Relaxed structures from a DFT study of As substituting for Si at the (103)[010] symmetric tilt grain boundary in C11b WSi2

They can include metastable forms and reference structures, such as a clean host or a free molecule. Learned potentials proposed many of the starting structures, and made any amorphous part.

A slab (AsSi139W70), relaxed in r2SCAN with the first 15 atoms held:
210
Lattice="8.029 -6.1993 0 8.029 6.1993 0 0 0 39.41" pbc="T T F"
Si 8.028 -5.709 20.717
W 6.422 -3.69 20.716
W 9.634 -3.69 20.716
Si 4.816 -1.646 20.717
Si 8.028 -1.646 20.717
Si 11.24 -1.646 20.717
Si 3.211 0.49 20.717
Si 6.422 0.49 20.717
Si 9.634 0.49 20.717
Si 12.845 0.49 20.717
W 4.816 2.509 20.716
W 8.028 2.509 20.716
W 11.24 2.509 20.716
Si 6.422 4.553 20.717
Si 9.634 4.553 20.717
Si 3.217 -0.507 6.494
Si 6.428 -0.507 6.494
Si 9.641 -0.507 6.494
Si 12.852 -0.507 6.494
Si 8.034 5.692 6.494
Si 6.421 -4.493 6.585
Si 9.632 -4.493 6.585
Si 4.815 1.706 6.584
Si 8.027 1.707 6.585
Si 11.238 1.706 6.584
W 4.822 -2.531 6.667
W 8.033 -2.531 6.667
W 11.245 -2.531 6.667
W 6.427 3.669 6.667
W 9.639 3.669 6.667
W 1.607 -0.009 8.548
W 4.819 -0.009 8.549
W 8.031 -0.009 8.548
W 11.242 -0.009 8.549
W 14.454 -0.009 8.548
Si 8.031 -4.151 8.562
Si 3.214 -2.096 8.56
Si 6.426 -2.096 8.56
Si 9.637 -2.096 8.56
Si 12.849 -2.096 8.56
Si 3.214 2.049 8.562
Si 6.425 2.049 8.562
Si 9.637 2.049 8.562
Si 12.849 2.049 8.562
Si 8.032 4.103 8.559
Si 8.031 -5.788 10.57
W 6.425 -3.729 10.617
W 9.636 -3.729 10.617
Si 4.819 -1.665 10.594
Si 8.031 -1.665 10.594
Si 11.243 -1.665 10.594
Si 3.214 0.412 10.57
Si 6.425 0.411 10.57
Si 9.637 0.411 10.57
Si 12.848 0.412 10.57
W 4.819 2.471 10.617
W 8.031 2.471 10.617
W 11.242 2.471 10.617
Si 6.425 4.534 10.594
Si 9.637 4.534 10.594
Si 4.819 -3.306 12.606
Si 8.031 -3.306 12.606
Si 11.242 -3.306 12.606
W 3.213 -1.243 12.619
W 6.425 -1.243 12.619
W 9.637 -1.243 12.619
W 12.848 -1.243 12.619
Si 1.607 0.816 12.619
Si 4.819 0.816 12.619
Si 8.031 0.816 12.619
Si 11.242 0.816 12.619
Si 14.454 0.816 12.619
Si 6.425 2.893 12.606
Si 9.637 2.893 12.606
W 8.031 4.956 12.619
W 8.03 -4.952 14.644
Si 6.425 -2.892 14.649
Si 9.636 -2.892 14.649
Si 1.607 -0.811 14.627
Si 4.819 -0.811 14.627
Si 8.031 -0.811 14.627
Si 11.242 -0.811 14.627
Si 14.454 -0.811 14.627
W 3.213 1.247 14.644
W 6.425 1.247 14.644
W 9.636 1.247 14.644
W 12.848 1.247 14.644
Si 4.819 3.308 14.649
Si 8.03 3.308 14.649
Si 11.242 3.308 14.649
Si 6.425 -4.521 16.651
Si 9.636 -4.521 16.651
W 4.819 -2.46 16.666
W 8.03 -2.46 16.666
W 11.242 -2.46 16.666
Si 3.213 -0.405 16.667
Si 6.425 -0.405 16.667
Si 9.636 -0.405 16.667
Si 12.848 -0.405 16.667
Si 4.819 1.678 16.651
Si 8.03 1.678 16.651
Si 11.242 1.678 16.651
W 6.424 3.74 16.666
W 9.636 3.74 16.666
Si 8.03 5.794 16.667
Si 8.03 -4.114 18.688
Si 3.213 -2.034 18.69
Si 6.424 -2.033 18.69
Si 9.636 -2.033 18.69
Si 12.847 -2.034 18.69
W 1.608 0.023 18.677
W 4.819 0.023 18.678
W 8.031 0.023 18.677
W 11.242 0.023 18.678
W 14.454 0.023 18.677
Si 3.212 2.085 18.688
Si 6.424 2.085 18.688
Si 9.636 2.085 18.688
Si 12.847 2.085 18.688
Si 8.03 4.166 18.69
Si 8.027 -4.116 22.747
Si 3.21 -2.035 22.746
Si 6.421 -2.035 22.746
Si 9.632 -2.035 22.746
Si 12.843 -2.035 22.746
Si 3.209 2.084 22.747
Si 6.421 2.084 22.747
Si 9.633 2.084 22.747
Si 12.844 2.084 22.747
Si 8.027 4.164 22.745
W 1.602 0.022 22.754
W 4.813 0.023 22.755
W 8.025 0.023 22.754
W 11.236 0.022 22.755
W 14.448 0.023 22.754
Si 6.421 -4.52 24.784
Si 9.632 -4.52 24.784
W 4.816 -2.461 24.765
W 8.027 -2.461 24.765
W 11.238 -2.461 24.765
Si 3.21 -0.405 24.767
Si 6.421 -0.405 24.767
Si 9.632 -0.405 24.767
Si 12.843 -0.405 24.767
Si 4.815 1.68 24.784
Si 8.027 1.68 24.783
Si 11.238 1.68 24.784
W 6.421 3.739 24.764
W 9.633 3.739 24.764
Si 8.027 5.795 24.767
W 8.027 -4.951 26.793
Si 6.422 -2.891 26.791
Si 9.632 -2.891 26.791
Si 1.604 -0.813 26.803
Si 4.816 -0.816 26.805
Si 8.027 -0.815 26.806
Si 11.237 -0.816 26.805
Si 14.45 -0.813 26.802
W 3.209 1.249 26.794
W 6.42 1.247 26.792
W 9.633 1.246 26.792
W 12.845 1.249 26.794
Si 4.814 3.308 26.789
Si 8.027 3.307 26.787
Si 11.239 3.308 26.789
Si 4.82 -3.298 28.847
Si 8.027 -3.295 28.849
Si 11.234 -3.298 28.847
W 3.21 -1.235 28.789
W 6.421 -1.24 28.797
W 9.632 -1.24 28.797
W 12.843 -1.235 28.789
Si 1.602 0.828 28.816
Si 4.817 0.828 28.814
Si 8.027 0.823 28.818
Si 11.237 0.829 28.814
Si 14.452 0.828 28.816
Si 6.423 2.903 28.837
Si 9.631 2.903 28.837
W 8.027 4.963 28.789
Si 8.027 -5.81 30.837
Si 4.807 -1.649 30.84
Si 11.247 -1.647 30.838
Si 3.204 0.401 30.843
Si 12.85 0.401 30.841
Si 6.421 4.531 30.846
Si 9.633 4.532 30.846
W 6.425 -3.717 30.886
W 9.631 -3.716 30.887
Si 8.026 -1.668 30.867
Si 6.423 0.395 30.853
Si 9.63 0.396 30.854
W 4.813 2.487 30.858
W 8.027 2.477 30.859
W 11.242 2.486 30.859
W 1.61 -0.04 32.728
W 4.797 -0.017 32.734
W 8.027 -0.046 32.748
W 11.259 -0.014 32.734
W 14.443 -0.041 32.727
Si 3.225 -2.01 32.836
Si 6.368 -1.962 32.823
Si 9.683 -1.958 32.82
Si 12.818 -2.012 32.836
Si 8.023 4.193 32.816
Si 3.221 2.018 32.913
Si 6.425 1.976 32.922
Si 9.632 1.979 32.922
Si 12.841 2.018 32.912
As 8.027 -4.279 33.153

A slab (AsSi139W70), relaxed in r2SCAN with the first 15 atoms held:
210
Lattice="8.029 -6.1993 0 8.029 6.1993 0 0 0 39.41" pbc="T T F"
Si 8.028 -5.709 20.717
W 6.422 -3.69 20.716
W 9.634 -3.69 20.716
Si 4.816 -1.646 20.717
Si 8.028 -1.646 20.717
Si 11.24 -1.646 20.717
Si 3.211 0.49 20.717
Si 6.422 0.49 20.717
Si 9.634 0.49 20.717
Si 12.845 0.49 20.717
W 4.816 2.509 20.716
W 8.028 2.509 20.716
W 11.24 2.509 20.716
Si 6.422 4.553 20.717
Si 9.634 4.553 20.717
As 9.629 -4.528 6.316
Si 3.205 -0.556 6.498
Si 6.44 -0.496 6.482
Si 9.643 -0.509 6.497
Si 12.836 -0.496 6.479
Si 8.052 5.636 6.5
Si 6.366 -4.467 6.604
Si 4.866 1.727 6.603
Si 8.021 1.702 6.584
Si 11.248 1.697 6.582
W 4.811 -2.521 6.671
W 8.029 -2.524 6.678
W 11.246 -2.525 6.677
W 6.431 3.675 6.669
W 9.64 3.651 6.672
W 4.817 -0.004 8.537
W 14.46 -0.003 8.533
Si 8.039 -4.148 8.558
Si 3.207 -2.097 8.572
Si 6.424 -2.094 8.559
Si 9.638 -2.096 8.562
Si 12.851 -2.092 8.559
W 1.609 -0.016 8.555
W 8.031 -0.01 8.553
W 11.246 -0.011 8.555
Si 9.639 2.039 8.562
Si 3.208 2.051 8.56
Si 6.432 2.053 8.571
Si 12.842 2.054 8.572
Si 8.038 4.1 8.571
Si 8.035 -5.788 10.566
W 6.425 -3.73 10.615
W 9.637 -3.73 10.612
Si 4.82 -1.664 10.596
Si 8.032 -1.667 10.595
Si 11.243 -1.667 10.595
Si 3.211 0.411 10.568
Si 6.426 0.41 10.57
Si 9.638 0.411 10.575
Si 12.85 0.41 10.57
W 4.821 2.47 10.615
W 8.031 2.47 10.62
W 11.243 2.47 10.621
Si 6.426 4.536 10.595
Si 9.638 4.538 10.592
Si 4.82 -3.306 12.607
Si 8.031 -3.307 12.605
Si 11.244 -3.307 12.605
W 3.214 -1.243 12.619
W 6.425 -1.244 12.618
W 9.637 -1.246 12.618
W 12.85 -1.244 12.618
Si 1.608 0.815 12.618
Si 4.819 0.816 12.619
Si 8.031 0.814 12.62
Si 11.244 0.814 12.62
Si 14.455 0.816 12.619
Si 6.427 2.893 12.607
Si 9.637 2.894 12.608
W 8.032 4.956 12.619
W 8.032 -4.953 14.643
Si 6.426 -2.892 14.649
Si 9.637 -2.893 14.649
Si 1.608 -0.812 14.627
Si 4.82 -0.812 14.627
Si 8.032 -0.812 14.628
Si 11.243 -0.812 14.628
Si 14.455 -0.812 14.627
W 3.214 1.247 14.643
W 6.426 1.247 14.644
W 9.637 1.246 14.644
W 12.849 1.247 14.644
Si 4.82 3.307 14.649
Si 8.031 3.307 14.649
Si 11.243 3.307 14.649
Si 6.426 -4.522 16.651
Si 9.637 -4.522 16.651
W 4.82 -2.46 16.666
W 8.031 -2.46 16.666
W 11.243 -2.46 16.666
Si 3.214 -0.406 16.667
Si 6.425 -0.406 16.667
Si 9.637 -0.406 16.667
Si 12.849 -0.406 16.667
Si 4.82 1.678 16.651
Si 8.031 1.678 16.651
Si 11.243 1.678 16.651
W 6.425 3.739 16.666
W 9.637 3.739 16.666
Si 8.031 5.793 16.667
Si 8.031 -4.115 18.688
Si 3.214 -2.034 18.69
Si 6.425 -2.034 18.69
Si 9.637 -2.034 18.69
Si 12.848 -2.034 18.69
W 1.609 0.023 18.677
W 4.821 0.023 18.677
W 8.032 0.023 18.677
W 11.244 0.023 18.678
W 14.456 0.023 18.677
Si 3.213 2.085 18.688
Si 6.425 2.085 18.688
Si 9.636 2.085 18.688
Si 12.848 2.085 18.688
Si 8.031 4.166 18.69
Si 8.026 -4.116 22.747
Si 3.208 -2.035 22.746
Si 6.42 -2.035 22.746
Si 9.631 -2.035 22.746
Si 12.843 -2.036 22.746
Si 3.208 2.084 22.747
Si 6.42 2.084 22.747
Si 9.632 2.083 22.747
Si 12.843 2.084 22.747
Si 8.025 4.164 22.746
W 1.6 0.022 22.754
W 4.811 0.023 22.754
W 8.023 0.023 22.754
W 11.235 0.023 22.754
W 14.446 0.022 22.754
Si 6.42 -4.52 24.784
Si 9.631 -4.52 24.784
W 4.814 -2.461 24.765
W 8.026 -2.461 24.765
W 11.237 -2.461 24.765
Si 3.208 -0.405 24.767
Si 6.42 -0.405 24.767
Si 9.631 -0.405 24.767
Si 12.843 -0.405 24.767
Si 4.814 1.679 24.784
Si 8.025 1.679 24.784
Si 11.237 1.679 24.784
W 6.42 3.739 24.765
W 9.631 3.739 24.765
Si 8.025 5.794 24.767
W 8.025 -4.952 26.793
Si 6.42 -2.892 26.789
Si 9.631 -2.892 26.789
Si 1.602 -0.814 26.805
Si 4.814 -0.814 26.805
Si 8.026 -0.814 26.805
Si 11.237 -0.814 26.805
Si 14.449 -0.814 26.805
W 3.208 1.248 26.793
W 6.42 1.248 26.793
W 9.631 1.248 26.793
W 12.843 1.248 26.793
Si 4.814 3.308 26.789
Si 8.025 3.308 26.789
Si 11.237 3.308 26.789
Si 4.814 -3.297 28.841
Si 8.026 -3.297 28.841
Si 11.237 -3.297 28.841
W 3.208 -1.237 28.794
W 6.42 -1.237 28.794
W 9.631 -1.237 28.794
W 12.843 -1.237 28.794
Si 1.603 0.827 28.817
Si 4.814 0.827 28.817
Si 8.026 0.827 28.817
Si 11.238 0.827 28.817
Si 14.449 0.827 28.817
Si 6.42 2.903 28.841
Si 9.632 2.903 28.841
W 8.025 4.963 28.794
Si 4.814 -1.659 30.849
Si 8.026 -1.659 30.849
Si 11.237 -1.659 30.849
Si 6.42 4.54 30.849
Si 9.632 4.54 30.849
Si 8.026 -5.804 30.851
W 6.42 -3.717 30.863
W 9.631 -3.717 30.863
Si 3.209 0.396 30.851
Si 6.421 0.396 30.851
Si 9.632 0.395 30.851
Si 12.844 0.395 30.851
W 4.814 2.483 30.863
W 8.025 2.483 30.863
W 11.237 2.483 30.863
W 1.605 -0.039 32.744
W 4.816 -0.039 32.744
W 8.028 -0.039 32.744
W 11.239 -0.039 32.744
W 14.451 -0.039 32.744
Si 3.204 -2.002 32.827
Si 6.416 -2.002 32.827
Si 9.627 -2.002 32.827
Si 12.839 -2.002 32.827
Si 8.021 4.198 32.827
Si 8.029 -4.215 32.917
Si 3.212 1.985 32.917
Si 6.423 1.985 32.918
Si 9.635 1.984 32.917
Si 12.846 1.985 32.917

A slab (AsSi139W70), relaxed in r2SCAN with the first 15 atoms held:
210
Lattice="8.029 -6.1993 0 8.029 6.1993 0 0 0 39.41" pbc="T T F"
Si 8.028 -5.709 20.717
W 6.422 -3.69 20.716
W 9.634 -3.69 20.716
Si 4.816 -1.646 20.717
Si 8.028 -1.646 20.717
Si 11.24 -1.646 20.717
Si 3.211 0.49 20.717
Si 6.422 0.49 20.717
Si 9.634 0.49 20.717
Si 12.845 0.49 20.717
W 4.816 2.509 20.716
W 8.028 2.509 20.716
W 11.24 2.509 20.716
Si 6.422 4.553 20.717
Si 9.634 4.553 20.717
Si 3.217 -0.507 6.494
Si 6.429 -0.507 6.494
Si 9.64 -0.507 6.494
Si 12.852 -0.507 6.494
Si 8.035 5.692 6.494
Si 6.421 -4.493 6.585
Si 9.632 -4.493 6.585
Si 4.815 1.706 6.585
Si 8.027 1.706 6.585
Si 11.238 1.706 6.585
W 4.822 -2.531 6.667
W 8.033 -2.531 6.667
W 11.245 -2.531 6.667
W 6.428 3.668 6.667
W 9.639 3.668 6.667
W 1.608 -0.009 8.549
W 4.819 -0.009 8.549
W 8.031 -0.009 8.549
W 11.242 -0.009 8.549
W 14.454 -0.009 8.549
Si 8.031 -4.151 8.562
Si 3.214 -2.096 8.56
Si 6.426 -2.096 8.56
Si 9.638 -2.096 8.56
Si 12.849 -2.096 8.56
Si 3.214 2.048 8.562
Si 6.426 2.048 8.562
Si 9.637 2.048 8.562
Si 12.849 2.048 8.562
Si 8.032 4.103 8.56
Si 8.031 -5.788 10.57
W 6.425 -3.729 10.617
W 9.637 -3.729 10.617
Si 4.82 -1.665 10.595
Si 8.031 -1.665 10.595
Si 11.243 -1.665 10.595
Si 3.214 0.411 10.57
Si 6.425 0.411 10.57
Si 9.637 0.411 10.57
Si 12.848 0.411 10.57
W 4.819 2.471 10.617
W 8.031 2.471 10.617
W 11.242 2.471 10.617
Si 6.425 4.534 10.595
Si 9.637 4.534 10.595
Si 4.819 -3.306 12.606
Si 8.031 -3.306 12.606
Si 11.242 -3.306 12.606
W 3.213 -1.243 12.619
W 6.425 -1.243 12.619
W 9.637 -1.243 12.619
W 12.848 -1.243 12.619
Si 1.608 0.816 12.619
Si 4.819 0.816 12.619
Si 8.031 0.816 12.619
Si 11.242 0.816 12.619
Si 14.454 0.816 12.619
Si 6.425 2.893 12.606
Si 9.637 2.893 12.606
W 8.031 4.956 12.619
W 8.031 -4.952 14.644
Si 6.425 -2.892 14.649
Si 9.636 -2.892 14.649
Si 1.608 -0.812 14.627
Si 4.819 -0.811 14.627
Si 8.031 -0.812 14.627
Si 11.242 -0.812 14.627
Si 14.454 -0.812 14.627
W 3.213 1.247 14.644
W 6.425 1.247 14.644
W 9.636 1.247 14.644
W 12.848 1.247 14.644
Si 4.819 3.308 14.649
Si 8.031 3.308 14.649
Si 11.242 3.308 14.649
Si 6.425 -4.521 16.651
Si 9.636 -4.521 16.651
W 4.819 -2.46 16.666
W 8.03 -2.46 16.666
W 11.242 -2.46 16.666
Si 3.213 -0.406 16.667
Si 6.425 -0.406 16.667
Si 9.636 -0.406 16.667
Si 12.848 -0.406 16.667
Si 4.819 1.678 16.651
Si 8.03 1.678 16.651
Si 11.242 1.678 16.651
W 6.425 3.739 16.666
W 9.636 3.739 16.666
Si 8.03 5.794 16.667
Si 8.03 -4.114 18.688
Si 3.212 -2.034 18.69
Si 6.424 -2.033 18.69
Si 9.636 -2.033 18.69
Si 12.848 -2.034 18.69
W 1.608 0.024 18.677
W 4.819 0.023 18.678
W 8.031 0.023 18.677
W 11.243 0.023 18.678
W 14.454 0.024 18.677
Si 3.212 2.085 18.688
Si 6.424 2.085 18.688
Si 9.635 2.085 18.688
Si 12.848 2.085 18.688
Si 8.03 4.166 18.69
Si 8.026 -4.115 22.747
Si 3.209 -2.035 22.746
Si 6.42 -2.036 22.746
Si 9.633 -2.036 22.746
Si 12.844 -2.035 22.746
Si 3.209 2.084 22.748
Si 6.42 2.084 22.748
Si 9.632 2.084 22.748
Si 12.844 2.084 22.748
Si 8.026 4.164 22.746
W 1.603 0.022 22.752
W 4.813 0.023 22.754
W 8.025 0.024 22.752
W 11.236 0.023 22.754
W 14.447 0.022 22.752
Si 6.421 -4.52 24.784
Si 9.632 -4.52 24.784
W 4.814 -2.46 24.764
W 8.027 -2.46 24.761
W 11.239 -2.461 24.764
Si 3.21 -0.405 24.768
Si 6.421 -0.405 24.768
Si 9.632 -0.405 24.768
Si 12.843 -0.405 24.768
Si 4.813 1.679 24.784
Si 8.027 1.681 24.784
Si 11.24 1.679 24.784
W 6.421 3.739 24.766
W 9.632 3.739 24.766
Si 8.027 5.794 24.768
W 8.027 -4.953 26.779
Si 6.42 -2.893 26.791
Si 9.633 -2.893 26.791
Si 1.602 -0.808 26.804
Si 4.814 -0.816 26.809
Si 8.027 -0.817 26.804
Si 11.238 -0.815 26.809
Si 14.451 -0.808 26.804
W 3.214 1.247 26.793
W 12.839 1.247 26.793
W 6.418 1.251 26.789
W 9.635 1.25 26.789
Si 4.814 3.311 26.791
Si 8.026 3.308 26.793
Si 11.239 3.311 26.791
Si 8.027 -3.304 28.838
W 3.203 -1.241 28.804
W 6.421 -1.236 28.789
W 9.632 -1.236 28.789
W 12.851 -1.24 28.804
Si 1.589 0.827 28.823
Si 4.819 0.828 28.814
Si 8.026 0.815 28.809
Si 11.234 0.828 28.814
Si 14.464 0.827 28.822
Si 6.418 2.906 28.836
Si 9.635 2.906 28.836
W 8.027 4.973 28.8
Si 4.823 -3.304 28.852
Si 11.23 -3.304 28.852
W 6.378 -3.716 30.808
W 9.676 -3.715 30.808
Si 4.804 -1.648 30.838
Si 11.251 -1.647 30.837
Si 3.215 0.419 30.833
Si 6.443 0.383 30.844
Si 9.61 0.383 30.845
Si 12.839 0.419 30.832
W 8.027 2.464 30.803
Si 8.026 -5.73 30.933
Si 8.027 -1.742 30.887
W 4.834 2.486 30.904
W 11.219 2.485 30.905
Si 6.467 4.547 30.858
Si 9.586 4.548 30.858
W 4.818 -0.007 32.728
W 11.238 -0.006 32.728
Si 3.219 -1.951 32.823
Si 6.35 -2.002 32.812
Si 9.706 -2 32.811
Si 12.832 -1.952 32.822
W 8.028 -0.107 32.76
W 1.578 -0.031 32.834
W 14.475 -0.032 32.834
Si 3.148 1.999 32.874
Si 6.505 1.992 32.916
Si 9.546 1.994 32.918
Si 12.91 2.002 32.877
Si 8.027 4.034 32.875
As 8.026 -5.538 34.574
